Relaxed point defects in Ti2SiC (P63/mmc)

Each is one defect in a periodic cell, named by the atoms that it adds and removes. Nearby atoms may have rearranged, and its site needn't be the most stable one. Unless it was free, the lattice is the bulk crystal's, which may come from another functional.

F in place of one C atom (C23FSi24Ti48), relaxed in r2SCAN:
96
Lattice="-9.1368 -5.2751 0 9.1368 -5.2751 0 0 0 12.8047" pbc="T T T"
C -4.566 -7.911 0.001
C -1.51 -7.929 0.001
C 1.516 -7.928 0.001
F -9.134 -5.274 0
C -6.108 -5.274 0.001
C -3.043 -5.274 0.001
C 0.003 -5.274 0.001
C 3.048 -5.274 0.001
C 6.114 -5.274 0
C -4.566 -2.636 0.002
C -1.51 -2.618 0
C 1.515 -2.619 0.001
Ti -1.606 -9.621 1.247
Ti -6.089 -7.032 1.18
Ti -3.042 -7.029 1.173
Ti 0.002 -7.033 1.18
Ti 3.047 -7.028 1.174
Ti -4.563 -4.397 1.174
Ti -1.523 -4.395 1.173
Ti 1.529 -4.395 1.173
Ti 4.569 -4.397 1.173
Ti -7.526 -4.345 1.247
Ti 0.002 -1.855 1.247
Ti -3.042 -1.756 1.18
Si -3.1 -8.757 3.215
Si 0.003 -8.826 3.203
Si -4.557 -6.178 3.203
Si 4.562 -6.173 3.203
Si -7.642 -6.135 3.203
Si -1.505 -6.132 3.203
Si 1.508 -6.133 3.203
Si 0.003 -3.581 3.215
Si -6.028 -3.48 3.215
Si -3.064 -3.513 3.203
Si 3.074 -3.513 3.203
Si -1.492 -0.861 3.204
Ti -1.523 -9.668 5.226
Ti -6.089 -7.032 5.228
Ti -3.042 -7.029 5.231
Ti 0.003 -7.033 5.228
Ti 3.047 -7.029 5.23
Ti -7.609 -4.393 5.226
Ti -4.564 -4.397 5.23
Ti -1.523 -4.395 5.232
Ti 1.529 -4.395 5.231
Ti 4.569 -4.397 5.232
Ti -3.043 -1.757 5.228
Ti 0.002 -1.76 5.226
C -4.566 -7.911 6.403
C -1.52 -7.912 6.403
C 1.525 -7.912 6.403
C -9.134 -5.274 6.404
C -6.089 -5.274 6.403
C -3.043 -5.274 6.403
C 0.003 -5.274 6.403
C 3.048 -5.274 6.403
C 6.094 -5.274 6.404
C -4.566 -2.636 6.403
C -1.52 -2.635 6.404
C 1.525 -2.636 6.403
Ti -3.043 -8.79 7.579
Ti 0.002 -8.787 7.581
Ti -7.609 -6.155 7.581
Ti -4.564 -6.15 7.576
Ti -1.523 -6.153 7.576
Ti 1.529 -6.153 7.576
Ti 4.569 -6.151 7.575
Ti -6.089 -3.516 7.578
Ti -3.042 -3.518 7.575
Ti 0.003 -3.515 7.579
Ti 3.047 -3.518 7.576
Ti -1.523 -0.879 7.582
Si -1.492 -9.685 9.603
Si -6.031 -7.065 9.592
Si -3.066 -7.035 9.603
Si 0.003 -6.965 9.592
Si 3.073 -7.037 9.603
Si -7.64 -4.411 9.603
Si -4.557 -4.371 9.603
Si -1.507 -4.414 9.603
Si 1.511 -4.413 9.603
Si 4.561 -4.373 9.603
Si -3.101 -1.791 9.591
Si 0.003 -1.725 9.603
Ti -3.043 -8.791 11.627
Ti 0.003 -8.693 11.559
Ti -7.527 -6.202 11.56
Ti -4.564 -6.15 11.633
Ti -1.523 -6.152 11.633
Ti 1.529 -6.152 11.633
Ti 4.569 -6.151 11.634
Ti -6.089 -3.515 11.628
Ti -3.042 -3.518 11.634
Ti 0.003 -3.515 11.627
Ti 3.047 -3.518 11.633
Ti -1.606 -0.927 11.558
